Relaxed structures: Fm-3m RbF(100) on I-42d CuInS2(101)

7 cells of RbF(100) on 3 of CuInS2(101), with [001] along [010]; the film is strained by −1.6% and −5.0% in the plane and +1.6% along its normal. The learned potential PET-MAD placed the film on the substrate, for up to three pairs of terminations. DFT then relaxed up to 6 Å on each side of the interface, with the rest of the substrate held and the rest of the film rigid, and the same atoms of each slab alone.

The interface (30 Cu, 49 F, 30 In, 49 Rb and 60 S atoms), relaxed in r2SCAN+rVV10:
218
Lattice="5.4971 0 0 -2.7485 18.5831 0 0 0 57.6" pbc="T T F"
S 1.353 5.666 6.926
S -1.396 11.86 6.926
S 1.353 18.055 6.926
S 4.359 3.288 8.127
S 1.611 9.483 8.127
S -1.138 15.677 8.127
In 3.139 1.217 8.211
In 0.39 7.411 8.211
In 3.139 13.605 8.211
In 2.766 5.019 8.791
In 0.017 11.214 8.791
In 2.766 17.408 8.791
S 1.266 0.827 9.709
S 4.014 7.021 9.709
S 1.266 13.215 9.709
Cu -0.103 2.672 10.067
Cu 2.646 8.867 10.067
Cu -0.103 15.061 10.067
S 1.237 4.461 10.711
S -1.512 10.655 10.711
S 1.237 16.85 10.711
Cu 2.767 0.115 11.313
Cu 0.018 6.309 11.313
Cu 2.767 12.504 11.313
S 4.109 1.922 11.822
S 1.36 8.117 11.822
S -1.388 14.311 11.822
In 2.748 3.852 12.57
In 0 10.046 12.57
In 2.748 16.24 12.57
S 4.282 5.705 13.186
S 1.534 11.899 13.186
S -1.215 18.094 13.186
In 0 1.364 13.802
In 2.749 7.559 13.802
In 0 13.753 13.802
S 1.374 3.289 14.561
S -1.374 9.483 14.561
S 1.374 15.677 14.561
Cu 0 5.071 15.034
Cu 2.748 11.266 15.034
Cu 0 17.46 15.034
S 3.963 0.73 15.649
S 1.215 6.925 15.649
S -1.534 13.119 15.649
Cu 2.748 2.584 16.265
Cu 0 8.778 16.265
Cu 2.748 14.973 16.265
S 4.123 4.367 16.738
S 1.374 10.561 16.738
S -1.374 16.755 16.738
In 0 0.096 17.497
In 2.748 6.291 17.497
In 0 12.485 17.497
S 1.534 1.95 18.112
S 4.282 8.144 18.112
S 1.534 14.339 18.112
In 0 3.803 18.728
In 2.748 9.998 18.728
In 0 16.192 18.728
S 1.374 5.728 19.487
S -1.374 11.922 19.487
S 1.374 18.116 19.487
Cu 2.748 1.316 19.96
Cu 0 7.51 19.96
Cu 2.749 13.705 19.96
S 3.963 3.17 20.576
S 1.215 9.364 20.576
S -1.534 15.558 20.576
Cu 2.748 5.023 21.191
Cu 0 11.217 21.191
Cu 2.748 17.412 21.191
S 1.374 0.611 21.664
S 4.123 6.806 21.664
S 1.374 13 21.664
In 0 2.536 22.423
In 2.749 8.73 22.423
In 0 14.924 22.423
S 1.534 4.389 23.039
S -1.215 10.584 23.039
S 1.534 16.778 23.039
In 2.748 0.048 23.654
In 0 6.243 23.654
In 2.748 12.437 23.654
S 4.123 1.972 24.413
S 1.374 8.167 24.413
S -1.374 14.361 24.413
Cu 2.748 3.755 24.886
Cu 0 9.95 24.886
Cu 2.749 16.144 24.886
S 3.963 5.609 25.502
S 1.215 11.803 25.502
S -1.534 17.997 25.502
Cu -0.005 1.262 26.117
Cu 2.765 7.476 26.107
Cu 0.018 13.674 26.112
S 1.382 3.035 26.577
S 4.127 9.257 26.588
S 1.404 15.438 26.606
In -0.005 4.932 27.331
In 2.752 11.178 27.351
In -0.01 17.32 27.354
S 4.235 0.649 27.941
S 1.466 6.856 27.903
S -1.246 13.07 27.936
In 2.643 2.44 28.659
In -0.096 8.671 28.659
In 2.674 14.887 28.701
S 3.976 4.503 29.289
S 1.271 10.689 29.329
Cu 0.341 0.312 29.438
Cu 3.04 6.636 29.421
S -1.395 16.853 29.37
Cu 0.332 12.817 29.452
Cu -0.019 3.232 30.105
Cu 2.736 9.376 30.169
S 1.425 1.795 30.679
S 4.232 7.966 30.692
S 1.487 14.201 30.688
Cu 0.036 15.848 30.696
F -0.099 16.462 32.598
Rb 2.684 16.453 33.235
Rb 2.757 5.865 33.49
Rb 2.704 11.225 33.463
Rb 2.726 0.537 33.578
F -0.045 11.222 33.641
F -0.032 0.465 33.717
Rb 0.012 3.182 33.682
F 2.772 3.176 33.741
F 0.01 5.843 33.677
Rb -0.007 8.533 33.728
F 2.718 8.557 33.693
Rb -0.045 13.835 33.709
F 2.726 13.895 33.857
F 2.699 16.472 36.254
F 2.715 0.509 36.4
Rb -0.017 5.856 36.446
F 2.733 5.854 36.389
Rb -0.041 11.173 36.437
F 2.705 11.17 36.377
Rb -0.033 0.542 36.462
F -0.01 3.187 36.478
Rb 2.736 3.205 36.479
F -0.027 8.522 36.507
Rb 2.723 8.511 36.465
Rb 2.709 13.81 36.526
F -0.038 13.86 36.474
Rb -0.046 16.479 36.501
F -0.034 0.549 39.29
Rb 2.715 0.549 39.29
Rb -0.034 3.204 39.29
F 2.715 3.204 39.29
F -0.034 5.859 39.29
Rb 2.715 5.859 39.29
Rb -0.034 8.513 39.29
F 2.714 8.513 39.29
F -0.034 11.168 39.29
Rb 2.715 11.168 39.29
Rb -0.034 13.823 39.29
F 2.715 13.823 39.29
F -0.034 16.477 39.29
Rb 2.715 16.477 39.29
Rb -0.034 0.549 42.13
F 2.715 0.549 42.13
F -0.034 3.204 42.13
Rb 2.715 3.204 42.13
Rb -0.034 5.859 42.13
F 2.715 5.859 42.13
F -0.034 8.513 42.13
Rb 2.714 8.513 42.13
Rb -0.034 11.168 42.13
F 2.715 11.168 42.13
F -0.034 13.823 42.13
Rb 2.715 13.823 42.13
Rb -0.034 16.477 42.13
F 2.715 16.477 42.13
F -0.034 0.549 44.97
Rb 2.715 0.549 44.97
Rb -0.034 3.204 44.97
F 2.715 3.204 44.97
F -0.034 5.859 44.97
Rb 2.715 5.859 44.97
Rb -0.034 8.513 44.97
F 2.714 8.513 44.97
F -0.034 11.168 44.97
Rb 2.715 11.168 44.97
Rb -0.034 13.823 44.97
F 2.715 13.823 44.97
F -0.034 16.477 44.97
Rb 2.715 16.477 44.97
Rb -0.026 0.556 47.805
F 2.717 0.557 47.839
F -0.031 3.212 47.839
Rb 2.722 3.211 47.805
Rb -0.026 5.865 47.805
F 2.717 5.866 47.839
F -0.031 8.521 47.839
Rb 2.722 8.52 47.805
Rb -0.026 11.175 47.805
F 2.717 11.176 47.839
F -0.031 13.83 47.839
Rb 2.722 13.83 47.805
Rb -0.026 16.484 47.805
F 2.717 16.485 47.839
F -0.037 0.549 50.591
F 2.712 3.204 50.591
F -0.037 5.859 50.591
F 2.712 8.514 50.591
F -0.037 11.168 50.591
F 2.712 13.823 50.591
F -0.037 16.478 50.591
Rb 2.713 0.549 50.66
Rb -0.036 3.204 50.66
Rb 2.713 5.859 50.66
Rb -0.036 8.514 50.66
Rb 2.713 11.168 50.66
Rb -0.036 13.823 50.66
Rb 2.713 16.478 50.66

The strained slab of Fm-3m RbF(100) alone (49 F and 49 Rb atoms), relaxed in r2SCAN+rVV10:
98
Lattice="5.4971 0 0 -2.7485 18.5831 0 0 0 30.24" pbc="T T F"
Rb 2.701 0.549 6.598
Rb -0.049 3.202 6.589
Rb 2.699 5.859 6.585
Rb -0.049 8.513 6.597
Rb 2.701 11.17 6.58
Rb -0.047 13.822 6.605
Rb 2.702 16.477 6.592
F -0.049 0.549 6.673
F 2.698 3.204 6.665
F -0.051 5.858 6.656
F 2.698 8.514 6.66
F -0.048 11.168 6.659
F 2.7 13.822 6.677
F -0.046 16.477 6.657
F 2.701 0.55 9.425
F -0.048 3.204 9.42
F 2.701 5.861 9.418
F -0.047 8.513 9.423
F 2.702 11.168 9.418
F -0.046 13.824 9.427
F 2.702 16.478 9.419
Rb -0.045 0.549 9.461
Rb 2.703 3.207 9.461
Rb -0.045 5.856 9.455
Rb 2.704 8.516 9.459
Rb -0.044 11.167 9.458
Rb 2.704 13.822 9.462
Rb -0.044 16.478 9.453
F -0.04 0.547 12.289
Rb 2.709 0.547 12.289
Rb -0.04 3.202 12.289
F 2.709 3.202 12.289
F -0.04 5.857 12.289
Rb 2.709 5.857 12.289
Rb -0.04 8.511 12.289
F 2.709 8.511 12.289
F -0.04 11.166 12.289
Rb 2.709 11.166 12.289
Rb -0.04 13.821 12.289
F 2.709 13.821 12.289
F -0.04 16.476 12.289
Rb 2.709 16.476 12.289
Rb -0.04 0.547 15.129
F 2.709 0.547 15.129
F -0.04 3.202 15.129
Rb 2.709 3.202 15.129
Rb -0.04 5.857 15.129
F 2.709 5.857 15.129
F -0.04 8.511 15.129
Rb 2.709 8.511 15.129
Rb -0.04 11.166 15.129
F 2.709 11.166 15.129
F -0.04 13.821 15.129
Rb 2.709 13.821 15.129
Rb -0.04 16.476 15.129
F 2.709 16.476 15.129
F -0.04 0.547 17.969
Rb 2.709 0.547 17.969
Rb -0.04 3.202 17.969
F 2.709 3.202 17.969
F -0.04 5.857 17.969
Rb 2.709 5.857 17.969
Rb -0.04 8.511 17.969
F 2.709 8.511 17.969
F -0.04 11.166 17.969
Rb 2.709 11.166 17.969
Rb -0.04 13.821 17.969
F 2.709 13.821 17.969
F -0.04 16.476 17.969
Rb 2.709 16.476 17.969
Rb -0.032 0.554 20.804
F 2.712 0.555 20.838
F -0.037 3.21 20.838
Rb 2.716 3.209 20.804
Rb -0.032 5.864 20.804
F 2.712 5.864 20.838
F -0.037 8.519 20.838
Rb 2.716 8.518 20.804
Rb -0.032 11.173 20.804
F 2.712 11.174 20.838
F -0.037 13.828 20.838
Rb 2.716 13.828 20.804
Rb -0.032 16.482 20.804
F 2.712 16.483 20.838
F -0.043 0.547 23.591
F 2.706 3.202 23.591
F -0.043 5.857 23.591
F 2.706 8.512 23.591
F -0.043 11.166 23.591
F 2.706 13.821 23.591
F -0.043 16.476 23.591
Rb 2.707 0.547 23.66
Rb -0.041 3.202 23.66
Rb 2.707 5.857 23.66
Rb -0.041 8.512 23.66
Rb 2.707 11.166 23.66
Rb -0.041 13.821 23.66
Rb 2.707 16.476 23.66

The interface (30 Cu, 49 F, 30 In, 49 Rb and 60 S atoms), relaxed in r2SCAN+rVV10:
218
Lattice="5.4971 0 0 -2.7485 18.5831 0 0 0 57.6" pbc="T T F"
S 1.465 2.058 6.924
S 4.213 8.253 6.924
S 1.465 14.447 6.924
Cu -0.006 0.662 7.561
Cu 2.743 6.857 7.561
Cu -0.006 13.051 7.561
Cu 0.31 3.42 8.212
Cu 3.058 9.614 8.212
Cu 0.31 15.809 8.212
S 1.242 5.568 8.391
S -1.507 11.762 8.391
S 1.242 17.957 8.391
In 2.645 1.441 8.972
In -0.104 7.635 8.972
In 2.645 13.829 8.972
S 4.224 3.237 9.756
S 1.476 9.432 9.756
S -1.273 15.626 9.756
In 2.75 5.154 10.34
In 0.001 11.348 10.34
In 2.75 17.543 10.34
S 1.394 0.859 11.079
S 4.143 7.053 11.079
S 1.394 13.247 11.079
Cu 0.013 2.629 11.562
Cu 2.761 8.823 11.562
Cu 0.013 15.018 11.562
S 1.215 4.486 12.174
S -1.534 10.68 12.174
S 1.215 16.874 12.174
Cu 2.748 0.145 12.79
Cu 0 6.339 12.79
Cu 2.748 12.533 12.79
S 4.123 1.927 13.262
S 1.374 8.122 13.262
S -1.374 14.316 13.262
In 2.748 3.852 14.021
In 0 10.046 14.021
In 2.748 16.24 14.021
S 4.282 5.705 14.637
S 1.534 11.899 14.637
S -1.215 18.094 14.637
In 0 1.364 15.253
In 2.749 7.559 15.253
In 0 13.753 15.253
S 1.374 3.289 16.012
S -1.374 9.483 16.012
S 1.374 15.677 16.012
Cu 0 5.071 16.484
Cu 2.748 11.266 16.484
Cu 0 17.46 16.484
S 3.963 0.73 17.1
S 1.215 6.925 17.1
S -1.534 13.119 17.1
Cu 2.748 2.584 17.716
Cu 0 8.778 17.716
Cu 2.748 14.973 17.716
S 4.123 4.367 18.189
S 1.374 10.561 18.189
S -1.374 16.755 18.189
In 0 0.096 18.948
In 2.748 6.291 18.948
In 0 12.485 18.948
S 1.534 1.95 19.563
S 4.282 8.144 19.563
S 1.534 14.339 19.563
In 0 3.803 20.179
In 2.748 9.998 20.179
In 0 16.192 20.179
S 1.374 5.728 20.938
S -1.374 11.922 20.938
S 1.374 18.116 20.938
Cu 2.748 1.316 21.411
Cu 0 7.51 21.411
Cu 2.749 13.705 21.411
S 3.963 3.17 22.026
S 1.215 9.364 22.026
S -1.534 15.558 22.026
Cu 2.748 5.023 22.642
Cu 0 11.217 22.642
Cu 2.748 17.412 22.642
S 1.374 0.611 23.115
S 4.123 6.806 23.115
S 1.374 13 23.115
In 0 2.536 23.874
In 2.749 8.73 23.874
In 0 14.924 23.874
S 1.534 4.389 24.49
S -1.215 10.584 24.49
S 1.534 16.778 24.49
In 2.748 0.048 25.105
In 0 6.243 25.105
In 2.748 12.437 25.105
S 4.111 1.97 25.867
S 1.366 8.178 25.856
S -1.358 14.351 25.881
Cu 2.748 3.772 26.368
Cu 0.005 9.976 26.355
Cu 2.738 16.121 26.356
S -1.524 17.996 26.947
S 3.983 5.617 26.953
S 1.231 11.822 26.972
Cu 2.771 7.489 27.527
Cu -0.094 1.191 27.621
Cu -0.054 13.625 27.652
S 1.225 3.07 27.951
S 4.112 9.282 28.059
S 1.371 15.415 28.079
In 0.052 5.131 28.84
In 2.784 11.278 28.843
In 0.038 17.386 28.789
In 3.187 2.647 29.284
S 1.64 6.862 29.411
S 4.354 0.572 29.565
S -1.173 13.053 29.579
In 0.186 8.784 29.881
In 2.913 15.016 29.982
S 4.069 4.401 30.657
S -1.316 16.936 30.735
S 1.517 10.574 30.8
F -0.425 8.024 31.75
F 2.166 14.762 31.923
Rb 2.557 7.442 32.555
Rb -0.104 15.326 33.324
Rb 2.608 12.435 33.372
Rb 2.686 18.184 33.404
Rb 2.75 2.215 33.533
Rb -0.056 4.837 33.612
Rb -0.128 10.06 33.679
F 0.009 2.209 33.789
F 2.67 5.024 33.798
F -0.161 12.717 33.838
F -0.03 18.028 33.814
F 2.642 9.749 33.92
F -0.055 4.793 36.44
F 2.664 12.768 36.385
F -0.06 15.386 36.364
F 2.703 17.997 36.386
Rb -0.025 2.106 36.493
F 2.727 2.135 36.458
Rb 2.695 4.797 36.484
F -0.069 10.05 36.508
Rb 2.679 10.076 36.537
Rb -0.08 12.718 36.497
Rb 2.687 15.381 36.542
Rb -0.047 18.063 36.472
Rb -0.063 7.425 36.563
F 2.687 7.431 36.64
F -0.055 2.115 39.328
Rb 2.693 2.115 39.328
Rb -0.055 4.77 39.328
F 2.693 4.77 39.328
F -0.055 7.425 39.328
Rb 2.693 7.425 39.328
Rb -0.055 10.079 39.328
F 2.693 10.079 39.328
F -0.055 12.734 39.328
Rb 2.693 12.734 39.328
Rb -0.055 15.389 39.328
F 2.693 15.389 39.328
F -0.055 18.044 39.328
Rb 2.693 18.044 39.328
Rb -0.055 2.115 42.168
F 2.693 2.115 42.168
F -0.055 4.77 42.168
Rb 2.693 4.77 42.168
Rb -0.055 7.425 42.168
F 2.693 7.425 42.168
F -0.055 10.079 42.168
Rb 2.693 10.079 42.168
Rb -0.055 12.734 42.168
F 2.693 12.734 42.168
F -0.055 15.389 42.168
Rb 2.693 15.389 42.168
Rb -0.055 18.044 42.168
F 2.693 18.044 42.168
F -0.055 2.115 45.008
Rb 2.693 2.115 45.008
Rb -0.055 4.77 45.008
F 2.693 4.77 45.008
F -0.055 7.425 45.008
Rb 2.693 7.425 45.008
Rb -0.055 10.079 45.008
F 2.693 10.079 45.008
F -0.055 12.734 45.008
Rb 2.693 12.734 45.008
Rb -0.055 15.389 45.008
F 2.693 15.389 45.008
F -0.055 18.044 45.008
Rb 2.693 18.044 45.008
Rb -0.047 2.122 47.843
Rb 2.701 4.777 47.843
Rb -0.047 7.431 47.843
Rb 2.701 10.086 47.843
Rb -0.047 12.741 47.843
Rb 2.701 15.396 47.843
Rb -0.047 18.05 47.843
F 2.696 2.123 47.877
F -0.052 4.777 47.877
F 2.696 7.432 47.877
F -0.052 10.087 47.877
F 2.696 12.742 47.877
F -0.052 15.396 47.877
F 2.696 18.051 47.877
F -0.058 2.115 50.63
F 2.69 4.77 50.63
F -0.058 7.425 50.63
F 2.69 10.079 50.63
F -0.058 12.734 50.63
F 2.691 15.389 50.63
F -0.058 18.044 50.63
Rb 2.692 2.115 50.699
Rb -0.057 4.77 50.699
Rb 2.692 7.425 50.699
Rb -0.057 10.079 50.699
Rb 2.692 12.734 50.699
Rb -0.057 15.389 50.699
Rb 2.692 18.044 50.699
